Relaxed point defects in Ti3O6N8B8 (P-1)

Each is one defect in a periodic cell, named by the atoms that it adds and removes. Nearby atoms may have rearranged, and its site needn't be the most stable one. Unless it was free, the lattice is the bulk crystal's, which may come from another functional.

One N vacancy (B96N95O72Ti36, net moment 1 μB), relaxed in r2SCAN:
299
Lattice="0.028 -9.9106 0.0341 8.6807 4.9307 -0.0369 1.3668 -0.1239 34.5274" pbc="T T T"
Ti 4.433 -0.027 0.141
O 1.272 -8.338 0.226
O 3.161 -6.63 0.21
O 1.314 -3.356 0.235
O 7.526 -1.656 0.171
O 3.169 -1.647 0.209
Ti 8.633 -0.222 0.18
O 5.623 1.523 0.221
O 7.473 3.326 0.166
Ti 8.592 4.792 0.178
Ti 4.528 -4.869 0.259
O 5.65 -3.442 0.258
Ti 2.227 -7.528 1.508
Ti 2.167 -2.592 1.648
O 1 -5.861 1.704
O 5.316 -5.905 1.722
O 3.458 -4.159 1.718
O 7.793 -4.181 1.694
O 5.353 -0.954 1.675
O 0.958 -0.942 1.683
O 3.416 0.819 1.665
O 7.797 0.803 1.663
Ti 6.422 2.3 1.746
Ti 6.522 -2.579 1.875
Ti 0.137 -4.885 3.035
Ti 4.296 -0.169 2.973
Ti 8.601 4.72 2.995
Ti 4.272 -5.168 3.089
O 1.247 -8.375 3.179
O 3.139 -6.608 3.226
O 1.302 -3.404 3.17
O 5.656 -3.394 3.186
O 3.149 -1.607 3.202
O 7.543 -1.649 3.217
O 5.62 1.546 3.155
O 7.457 3.297 3.182
Ti 2.039 -7.645 4.549
O 7.819 -4.095 4.618
O 3.479 -4.04 4.64
O 0.988 -0.905 4.622
O 5.374 -0.891 4.608
O 3.454 0.898 4.574
O 7.838 0.877 4.611
O 5.294 -5.897 4.696
O 1.11 -5.846 4.692
Ti 2.289 -2.428 4.911
Ti 6.714 -2.346 4.858
Ti 6.567 2.486 4.916
Ti 8.78 -4.939 5.84
Ti 4.421 0.037 5.799
Ti 8.84 0.041 5.832
Ti 4.576 -4.719 5.887
O 1.32 -8.444 6.082
O 1.301 -3.428 6.122
O 3.228 -1.43 6.12
O 7.617 -1.419 6.123
O 5.62 1.445 6.113
O 7.525 3.499 6.094
O 5.739 -3.395 6.153
O 3.58 -5.847 7.049
B 4.09 -5.963 8.309
N 4.588 -7.218 8.847
N 8.849 0.162 8.798
N 4.594 -4.748 8.94
N 8.898 -4.748 8.917
N 4.492 0.216 8.878
B 8.14 1.426 8.948
B 3.787 1.504 8.89
N 2.366 -8.329 9.027
B 1.611 -7.035 9.04
B 1.61 -4.923 8.991
B 8.157 -3.505 9.048
B 1.64 -2.325 9.033
N 8.864 -2.255 9.039
B 8.082 -1.054 8.956
N 2.339 -1.027 9.043
B 3.778 -1.043 9.026
N 6.656 -1.04 9.037
B 5.948 0.208 8.965
B 1.641 0.27 8.984
N 6.702 1.427 9.015
N 8.881 2.649 9.009
B 5.988 2.674 8.97
B 8.156 3.898 8.99
N 6.749 -5.997 9.081
B 6.022 -4.752 9.102
N 2.35 -3.64 9.062
B 3.806 -3.557 9.055
N 4.502 -2.289 9.131
B 5.95 -2.289 9.104
N 6.724 -3.507 9.167
B 2.321 -8.534 12.446
N 1.588 -7.295 12.449
B 4.49 -7.301 12.428
B 2.314 -6.057 12.437
N 3.758 -6.063 12.433
B 6.66 -6.069 12.426
N 1.581 -4.818 12.435
B 4.483 -4.825 12.428
N 5.929 -4.83 12.43
B 8.831 -4.837 12.429
B 2.307 -3.579 12.43
N 3.752 -3.585 12.431
B 6.653 -3.592 12.431
N 8.099 -3.597 12.429
N 5.922 -2.352 12.434
B 8.824 -2.359 12.419
N 1.575 -2.34 12.431
B 4.476 -2.347 12.43
B 2.299 -1.102 12.425
N 3.745 -1.107 12.427
B 6.646 -1.114 12.419
N 8.092 -1.12 12.414
N 1.567 0.138 12.422
B 4.469 0.131 12.414
N 5.915 0.125 12.409
B 8.817 0.119 12.405
N 3.738 1.37 12.402
B 6.639 1.364 12.397
N 8.085 1.358 12.395
N 5.908 2.603 12.393
B 8.81 2.597 12.393
N 8.078 3.836 12.394
N 6.657 -6.105 15.845
N 4.48 -4.86 15.846
B 5.925 -4.866 15.842
N 8.827 -4.873 15.836
N 2.303 -3.615 15.847
B 3.748 -3.621 15.843
N 6.65 -3.628 15.838
B 8.096 -3.633 15.833
B 1.571 -2.376 15.843
N 4.473 -2.383 15.839
B 5.918 -2.388 15.834
N 8.82 -2.395 15.828
B 8.089 -1.156 15.825
N 2.296 -1.138 15.838
B 3.741 -1.144 15.835
N 6.643 -1.15 15.829
B 1.564 0.102 15.835
N 4.466 0.095 15.828
B 5.911 0.089 15.825
N 8.813 0.083 15.818
B 3.734 1.334 15.825
N 6.636 1.328 15.819
B 8.082 1.322 15.815
B 5.904 2.567 15.815
N 8.806 2.56 15.81
B 8.075 3.8 15.807
N 2.317 -8.571 15.863
B 1.585 -7.331 15.86
N 4.487 -7.338 15.853
N 2.31 -6.093 15.855
B 3.755 -6.099 15.85
B 1.578 -4.854 15.852
B 8.778 -4.936 19.25
N 8.046 -3.697 19.248
N 5.869 -2.452 19.248
B 8.771 -2.458 19.241
N 3.692 -1.207 19.249
B 6.594 -1.213 19.242
N 8.039 -1.219 19.239
N 1.515 0.038 19.25
B 4.417 0.032 19.242
N 5.862 0.026 19.24
B 8.764 0.019 19.232
N 3.685 1.271 19.24
B 6.587 1.264 19.233
N 8.032 1.259 19.23
N 5.855 2.504 19.231
B 8.757 2.497 19.224
N 8.025 3.736 19.222
B 2.267 -8.634 19.277
N 1.536 -7.395 19.275
B 4.438 -7.401 19.268
B 2.26 -6.156 19.269
N 3.706 -6.162 19.266
B 6.608 -6.169 19.259
N 1.529 -4.917 19.267
B 4.431 -4.924 19.26
N 5.876 -4.929 19.257
B 2.253 -3.679 19.26
N 3.699 -3.684 19.258
B 6.601 -3.691 19.25
N 1.522 -2.439 19.258
B 4.424 -2.446 19.251
B 2.246 -1.201 19.252
N 8.762 -0.015 22.649
N 6.584 1.23 22.647
B 8.03 1.225 22.645
B 5.852 2.469 22.645
N 8.755 2.463 22.637
B 8.023 3.702 22.638
N 2.265 -8.668 22.691
B 1.533 -7.429 22.689
N 4.435 -7.435 22.681
N 2.258 -6.19 22.685
B 3.703 -6.196 22.681
N 6.605 -6.203 22.676
B 1.526 -4.951 22.678
N 4.428 -4.958 22.677
B 5.874 -4.963 22.668
N 8.776 -4.97 22.667
N 2.251 -3.713 22.675
B 3.696 -3.718 22.672
N 6.598 -3.725 22.664
B 8.044 -3.731 22.662
B 1.519 -2.474 22.673
N 4.421 -2.48 22.664
B 5.866 -2.486 22.662
N 8.769 -2.492 22.654
B 8.037 -1.253 22.654
N 2.244 -1.235 22.669
B 3.689 -1.241 22.664
N 6.591 -1.247 22.658
B 1.512 0.004 22.661
N 4.414 -0.002 22.659
B 5.86 -0.008 22.651
B 3.682 1.237 22.654
N 3.647 -6.264 26.042
N 5.815 -2.557 26.036
N 3.634 -1.309 26.031
N 7.981 -1.321 26.016
N 3.633 1.167 26.046
N 7.981 1.154 26.04
N 5.801 2.399 26.015
B 8.703 2.394 26.039
N 7.967 3.634 26.004
N 1.482 -7.5 26.064
B 4.383 -7.504 26.075
B 2.209 -6.27 26.11
B 6.556 -6.282 26.097
B 4.366 -5.029 26.12
B 8.713 -5.04 26.111
B 2.206 -3.773 26.146
N 3.647 -3.789 26.072
B 6.553 -3.785 26.129
N 7.995 -3.801 26.055
B 8.717 -2.561 26.053
N 1.468 -2.545 26.052
B 4.37 -2.549 26.065
B 2.195 -1.314 26.095
B 6.543 -1.326 26.077
B 4.352 -0.073 26.098
B 8.699 -0.086 26.094
B 6.539 1.17 26.105
B 2.22 -8.728 26.158
N 5.807 -0.08 26.227
N 1.473 -5.023 26.275
N 5.821 -5.035 26.255
N 1.459 -0.068 26.254
O 4.574 -6.575 28.835
O 6.993 -3.681 28.843
O 4.564 -1.625 28.846
O 8.913 -1.639 28.819
O 6.98 1.283 28.842
O 8.894 3.307 28.814
O 2.641 -8.609 28.862
O 2.637 -3.645 28.87
Ti 1.433 -5.098 29.129
Ti 5.795 -5.108 29.123
Ti 1.422 -0.16 29.11
Ti 5.777 -0.154 29.119
Ti 3.629 -7.574 30.028
Ti 3.622 -2.614 30.048
Ti 7.965 -2.622 30.032
Ti 7.943 2.326 30.029
O 2.378 -5.992 30.345
O 6.724 -6.022 30.343
O 9.185 -4.252 30.326
O 4.839 -4.219 30.341
O 2.367 -1.05 30.338
O 6.732 -1.087 30.328
O 9.172 0.72 30.322
O 4.804 0.766 30.321
O 8.881 -1.809 31.743
O 8.86 3.173 31.747
O 2.668 -8.483 31.799
O 4.54 -6.693 31.771
O 7.005 -3.564 31.789
O 2.683 -3.522 31.799
O 4.53 -1.747 31.782
O 6.998 1.413 31.776
Ti 1.547 -4.967 31.941
Ti 1.487 -0.057 31.925
Ti 5.784 -0.134 31.882
Ti 5.801 -5.072 31.955
Ti 3.681 -7.562 33.14
Ti 7.976 -2.592 33.092
Ti 7.966 2.334 33.096
Ti 3.656 -2.545 33.222
O 2.382 -5.966 33.278
O 6.711 -5.995 33.288
O 9.173 -4.273 33.265
O 4.848 -4.239 33.301
O 6.734 -1.078 33.271
O 2.363 -1.02 33.271
O 4.797 0.739 33.277
O 9.176 0.701 33.26
